Relaxed surfaces of CdAl2O4 (Pnma)

Miller indices refer to the conventional cell with roughly a = 8.9 Å, b = 2.9 Å, c = 10.3 Å. A slab's termination, or an adsorbate's site, needn't be the most stable one. Unless it was free, the lattice is the bulk crystal's, which may come from another functional.

A (001) slab (8 Al, 4 Cd and 16 O atoms), relaxed in r2SCAN with the first 12 atoms held:
28
Lattice="2.8524 0 0 0 8.91 0 0 0 24.0121" pbc="T T F"
O 0.713 3.768 10.148
Al 0.713 8.168 10.484
Al 2.139 4.997 10.584
Cd 2.139 2.155 11.032
O 0.713 6.261 10.986
O 2.139 8.664 11.646
O 2.139 4.209 12.366
O 0.713 1.806 13.026
Cd 2.139 6.61 12.98
Al 2.139 0.542 13.429
Al 0.713 3.713 13.528
O 0.713 8.223 13.864
O 0.713 0.049 7.284
Cd 0.713 6.852 7.786
O 2.139 2.564 7.926
Al 2.139 0.678 8.256
Al 0.713 3.619 8.317
O 2.139 5.028 8.33
O 2.139 7.815 9.293
O 0.713 0.988 9.663
O 0.713 5.443 14.349
O 2.139 3.36 14.719
O 2.139 0.573 15.682
Al 0.713 8.074 15.695
Al 2.139 5.133 15.756
O 2.139 7.019 16.086
Cd 0.713 2.397 16.226
O 0.713 4.504 16.728

A (001) slab (8 Al, 4 Cd and 16 O atoms), relaxed in r2SCAN:
28
Lattice="2.8524 0 0 0 8.91 0 0 0 24.3259" pbc="T T F"
O 0.713 0.446 7.046
Cd 2.139 2.025 7.415
O 0.713 3.889 7.52
Al 2.139 4.923 8.178
O 0.713 6.292 8.222
Al 0.713 8.138 8.277
O 2.139 8.483 9.261
O 2.139 4.356 9.912
O 0.713 1.811 10.612
Cd 2.139 6.609 10.7
Al 2.139 0.644 10.996
Al 0.713 3.688 11.028
O 0.713 8.242 11.423
O 0.713 5.45 12.024
O 2.139 3.46 12.302
O 2.139 0.668 12.903
Al 2.139 5.222 13.298
Al 0.713 8.266 13.33
Cd 0.713 2.301 13.626
O 2.139 7.099 13.714
O 0.713 4.554 14.414
O 0.713 0.427 15.064
Al 2.139 0.772 16.049
O 2.139 2.618 16.104
Al 0.713 3.987 16.147
O 2.139 5.021 16.806
Cd 0.713 6.885 16.911
O 2.139 8.464 17.28

A (101) slab (16 Al, 8 Cd and 32 O atoms), relaxed in r2SCAN with the first 25 atoms held:
56
Lattice="2.8524 0 0 0 13.6588 0 0 0 28.5418" pbc="T T F"
Cd 2.139 4.106 11.516
Al 2.139 1.237 11.857
O 2.139 11.292 11.86
O 0.713 5.828 12.162
O 2.139 7.831 12.251
O 0.713 2.367 12.553
Al 0.713 12.421 12.556
Cd 0.713 9.553 12.897
O 2.139 13.553 13.204
Al 2.139 6.3 13.378
O 2.139 4.434 13.943
Al 0.713 3.23 14.326
O 0.713 11.585 14.317
O 0.713 6.819 14.599
O 2.139 9.233 14.688
Cd 0.713 0.277 15.003
O 2.139 2.096 14.953
Al 2.139 11.027 15.45
Al 0.713 8.444 15.716
O 0.713 3.716 16.213
Cd 2.139 5.535 16.164
O 0.713 10.238 16.478
O 2.139 12.652 16.568
Al 2.139 2.582 16.841
O 2.139 7.886 16.85
O 2.139 12.32 7.41
O 0.713 6.018 7.701
Al 0.713 11.236 7.726
O 2.139 9.877 7.845
O 2.139 3.467 7.947
Cd 0.713 8.072 8.099
Al 2.139 5.318 8.579
Al 0.713 2.934 8.909
Cd 2.139 13.444 9.308
O 0.713 11.458 9.533
O 0.713 4.49 9.802
O 2.139 1.973 9.937
O 2.139 6.887 9.86
Al 2.139 10.397 10.191
O 0.713 9.214 10.443
Al 0.713 7.33 10.997
O 0.713 0.095 11.185
O 0.713 1.357 17.004
Al 0.713 13.388 17.681
O 2.139 5.775 18.515
Cd 2.142 10.278 18.51
O 2.138 2.962 18.614
Al 2.141 7.485 18.594
O 2.139 13.623 18.804
O 0.715 8.34 19.151
Al 2.139 4.418 19.623
O 0.713 11.518 19.754
Cd 0.713 1.846 20.02
Al 2.135 12.73 20.359
O 0.712 4.163 20.572
O 0.71 13.611 21.093

A (100) slab (16 Al, 8 Cd and 32 O atoms), relaxed in r2SCAN:
56
Lattice="2.8524 0 0 0 10.3525 0 0 0 32.0542" pbc="T T F"
Cd 0.713 6.848 7.351
O 2.139 8.571 7.635
O 2.139 5.11 7.857
O 0.713 0.701 8.579
Al 0.713 4.071 8.68
Al 0.713 9.24 8.747
O 2.139 2.989 9.089
Al 2.139 1.157 9.62
O 0.713 7.348 9.664
O 2.139 9.603 10.013
O 0.713 5.025 10.259
Al 2.139 6.325 10.281
O 0.713 1.603 11.121
Cd 2.139 3.46 11.48
Cd 0.713 8.845 11.622
O 2.139 6.767 12.053
O 2.139 10.172 12.801
Al 0.713 1.093 13.017
O 0.713 4.476 13.075
Al 0.713 6.372 13.307
O 2.139 2.25 13.551
O 0.713 8.146 14.064
Al 2.139 4.031 14.319
O 2.139 5.918 14.502
Al 2.139 9.316 14.552
O 0.713 0.228 14.8
O 0.713 3.635 15.586
Cd 2.139 1.644 15.926
Cd 0.713 6.82 16.128
O 2.139 8.811 16.468
O 2.139 5.404 17.254
Al 0.713 4.139 17.502
O 0.713 0.742 17.552
Al 0.713 9.208 17.736
O 2.139 2.97 17.991
O 0.713 7.426 18.503
Al 2.139 1.196 18.747
Al 2.139 6.27 19.037
O 2.139 9.653 18.979
O 0.713 4.996 19.253
O 0.713 1.591 20.001
Cd 2.139 3.668 20.432
Cd 0.713 8.636 20.574
O 2.139 6.779 20.934
Al 0.713 1.149 21.773
O 2.139 10.201 21.796
O 0.713 4.427 22.041
O 2.139 2.172 22.39
Al 0.713 6.334 22.434
O 0.713 8.165 22.966
Al 2.139 4.064 23.307
Al 2.139 9.247 23.374
O 2.139 5.877 23.475
O 0.713 10.287 24.197
O 0.713 3.395 24.419
Cd 2.139 1.672 24.703

A (110) slab (32 Al, 16 Cd and 64 O atoms), relaxed in r2SCAN with the first 46 atoms held:
112
Lattice="9.3554 0 0 0 10.3525 0 0 0 25.8599" pbc="T T F"
O 1.503 8.785 10.764
Cd 1.973 1.614 10.915
Cd 6.512 8.739 10.87
O 6.983 1.568 11.021
O 7.745 4.973 11.265
Al 3.319 9.287 11.345
Al 3.509 4.011 11.406
O 3.371 5.906 11.362
O 8.469 7.404 11.497
O 4.26 2.228 11.647
Al 9.22 9.187 11.737
O 0.002 0.73 11.781
Al 0.054 4.11 11.798
O 4.983 10.149 11.878
O 5.746 6.744 12.122
Cd 1.4 6.79 12.229
Cd 6.216 3.562 12.273
O 1.87 3.608 12.379
O 2.633 0.203 12.623
Al 7.562 6.242 12.704
O 7.614 9.622 12.72
Al 7.752 1.166 12.765
O 3.356 8.125 12.855
O 8.503 2.948 13.005
O 4.245 4.446 13.139
Al 4.107 6.342 13.095
Al 4.297 1.066 13.156
O 9.226 5.38 13.237
O 0.633 8.785 13.481
Cd 1.104 1.614 13.631
Cd 5.643 8.739 13.587
O 6.113 1.568 13.737
O 6.875 4.973 13.982
Al 2.639 4.011 14.123
O 2.502 5.906 14.079
Al 2.449 9.287 14.062
O 7.599 7.404 14.213
O 3.39 2.228 14.363
O 8.488 0.73 14.498
Al 8.54 4.11 14.514
Al 8.35 9.187 14.454
O 4.114 10.149 14.595
O 4.876 6.744 14.839
Cd 0.53 6.79 14.945
Cd 5.347 3.562 14.99
O 1 3.608 15.096
O 4.52 0.253 7.159
O 5.455 7.95 7.439
O 5.953 4.556 7.623
Cd 7.923 3.651 7.806
O 0.568 4.447 7.75
Cd 2.649 0.92 7.878
Al 5.637 6.284 7.944
Al 5.875 1.053 8.007
O 7.585 1.524 8.163
Cd 7.447 8.613 8.159
O 2.469 8.746 8.153
Cd 2.006 6.57 8.36
Al 4.305 9.104 8.51
O 4.066 5.795 8.633
O 9.329 7.508 8.723
O 0.813 0.604 8.855
Al 4.643 3.98 8.908
O 5.039 2.257 8.953
Al 0.912 9.135 9.137
O 5.857 10.075 9.185
Al 1.117 4.001 9.312
O 6.731 6.609 9.361
O 2.817 3.602 9.624
O 3.5 0.211 9.94
Al 8.516 1.182 9.902
O 8.473 9.632 9.95
Al 8.426 6.293 10.084
O 4.365 8.101 10.124
O 0.076 2.881 10.222
O 0.689 5.39 10.369
Al 5.151 1.08 10.508
O 5.131 4.496 10.514
Al 4.851 6.352 10.493
O 6.728 9.672 15.346
Al 7.008 1.176 15.367
Al 6.708 6.256 15.352
O 1.814 0.213 15.491
O 2.427 8.057 15.638
O 7.493 2.924 15.735
Al 3.433 1.117 15.776
O 3.386 4.455 15.91
O 8.359 5.388 15.92
Al 3.343 6.358 15.957
O 9.042 8.778 16.236
O 5.128 1.433 16.499
Al 1.386 9.177 16.548
Al 1.591 3.959 16.723
O 6.002 4.899 16.675
O 6.82 7.433 16.907
O 1.691 5.78 17.005
Al 7.216 9.156 16.952
O 2.53 2.331 17.137
O 7.793 0.619 17.226
Al 7.554 3.928 17.35
Cd 0.498 1.394 17.5
Cd 4.412 3.436 17.701
O 0.034 3.57 17.707
O 4.274 6.7 17.697
Al 6.222 1.108 17.916
Al 5.984 6.23 17.853
Cd 9.21 6.096 17.982
Cd 3.936 8.827 18.054
O 1.935 9.623 18.11
O 5.906 9.732 18.237
O 6.404 2.773 18.421
O 7.339 5.429 18.701

A (100) slab (48 Al, 24 Cd and 96 O atoms), relaxed in r2SCAN:
168
Lattice="8.5573 0 0 0 10.3525 0 0 0 32.3458" pbc="T T F"
Cd 7.839 0.512 7.086
Cd 3.171 6.847 7.523
Cd 6.631 6.859 7.493
O 5.043 8.559 7.808
O 2.196 8.722 7.77
O 7.813 8.782 7.763
O 2.198 4.966 7.961
O 7.755 5.032 7.991
O 4.975 5.345 8.338
O 0.677 0.67 8.691
O 6.44 0.719 8.704
O 3.584 0.755 8.709
Al 0.706 4.152 8.777
Al 3.602 9.283 8.807
Al 3.533 4.095 8.872
Al 6.434 4.118 8.885
Al 0.786 9.047 8.899
Al 6.379 9.164 8.994
O 4.996 3.014 9.211
O 2.102 2.971 9.312
O 7.86 2.962 9.275
Al 2.157 1.167 9.773
Al 4.964 1.204 9.809
O 0.714 7.41 9.834
O 3.535 7.384 9.83
O 6.455 7.382 9.808
Al 7.851 1.162 9.976
Al 4.978 6.291 10.25
O 7.817 9.63 10.205
O 2.128 9.666 10.157
O 5.002 9.664 10.16
O 0.708 5.076 10.379
Al 2.125 6.359 10.439
Al 7.866 6.357 10.421
O 3.507 5.025 10.462
O 6.463 5.037 10.47
O 6.417 1.599 11.244
O 0.691 1.562 11.263
O 3.589 1.614 11.261
Cd 2.126 3.477 11.617
Cd 4.986 3.516 11.645
Cd 7.858 3.522 11.631
Cd 3.565 8.843 11.728
Cd 6.403 8.804 11.816
Cd 0.714 8.862 11.777
O 4.996 6.764 12.146
O 2.126 6.788 12.214
O 7.852 6.781 12.206
O 2.144 10.179 12.948
O 4.99 10.179 12.945
O 7.839 10.182 12.959
Al 0.712 1.094 13.18
Al 3.569 1.098 13.162
Al 6.415 1.096 13.176
O 0.713 4.487 13.217
O 3.566 4.482 13.232
O 6.418 4.477 13.232
Al 3.574 6.384 13.423
Al 6.409 6.37 13.427
Al 0.713 6.389 13.456
O 2.137 2.259 13.677
O 4.994 2.257 13.689
O 7.843 2.26 13.684
O 0.711 8.16 14.223
O 3.569 8.155 14.208
O 6.416 8.154 14.21
Al 2.143 4.042 14.46
Al 4.99 4.04 14.473
Al 7.843 4.042 14.469
O 2.14 5.927 14.646
O 4.993 5.93 14.636
O 7.842 5.926 14.646
Al 2.144 9.322 14.695
Al 4.987 9.322 14.697
Al 7.843 9.324 14.705
O 0.715 0.242 14.949
O 3.566 0.241 14.949
O 6.414 0.238 14.951
O 0.715 3.642 15.727
O 3.566 3.639 15.733
O 6.417 3.642 15.735
Cd 4.991 1.649 16.087
Cd 2.141 1.652 16.083
Cd 7.843 1.653 16.076
Cd 0.715 6.83 16.27
Cd 3.566 6.825 16.258
Cd 6.416 6.828 16.263
O 2.141 8.819 16.611
O 4.992 8.815 16.612
O 7.842 8.819 16.619
O 2.143 5.414 17.395
O 4.992 5.417 17.397
O 7.842 5.419 17.396
Al 0.715 4.148 17.64
Al 3.57 4.146 17.649
O 0.715 0.75 17.7
O 3.564 0.754 17.71
O 6.418 0.751 17.699
Al 6.414 4.146 17.65
Al 0.715 9.218 17.877
Al 3.567 9.216 17.873
Al 6.415 9.219 17.886
O 2.142 2.977 18.136
O 4.989 2.979 18.138
O 7.846 2.983 18.123
O 0.714 7.437 18.662
O 3.563 7.433 18.657
O 6.42 7.435 18.668
Al 2.148 1.194 18.919
Al 4.983 1.208 18.922
Al 7.844 1.212 18.889
O 2.14 9.653 19.114
O 4.991 9.658 19.114
O 7.844 9.663 19.129
Al 2.143 6.272 19.169
Al 4.989 6.275 19.184
Al 7.845 6.27 19.166
O 0.719 5.006 19.387
O 3.568 5.002 19.401
O 6.413 5.002 19.397
O 0.705 1.605 20.14
O 6.431 1.612 20.132
O 3.562 1.588 20.2
Cd 2.155 3.628 20.53
Cd 4.993 3.667 20.618
Cd 7.844 3.686 20.569
Cd 0.699 8.698 20.714
Cd 3.571 8.692 20.7
Cd 6.431 8.653 20.728
O 7.867 6.738 21.082
O 2.141 6.775 21.102
O 4.968 6.79 21.085
Al 0.692 1.18 21.924
Al 6.432 1.183 21.906
O 2.094 10.213 21.876
O 5.05 10.201 21.884
O 7.849 10.252 21.967
Al 3.58 1.115 22.096
O 0.741 4.454 22.141
O 3.556 4.487 22.186
O 6.429 4.49 22.189
Al 0.706 6.338 22.37
O 2.102 2.205 22.538
O 5.023 2.207 22.516
O 7.844 2.234 22.512
Al 3.594 6.38 22.537
Al 6.4 6.343 22.573
O 6.455 8.147 23.034
O 0.697 8.139 23.071
O 3.561 8.19 23.135
Al 7.771 3.871 23.446
Al 2.178 3.988 23.352
Al 4.956 4.106 23.539
Al 2.124 9.295 23.461
Al 5.024 9.271 23.473
O 2.117 5.895 23.642
O 4.974 5.931 23.637
Al 7.852 9.328 23.568
O 7.881 5.847 23.654
O 3.582 0.168 24.008
O 6.36 10.142 24.385
O 0.802 10.208 24.355
O 3.514 3.383 24.538
O 6.362 3.546 24.576
O 0.744 3.605 24.583
Cd 5.386 1.671 24.823
Cd 1.927 1.683 24.853
Cd 0.718 5.688 25.26
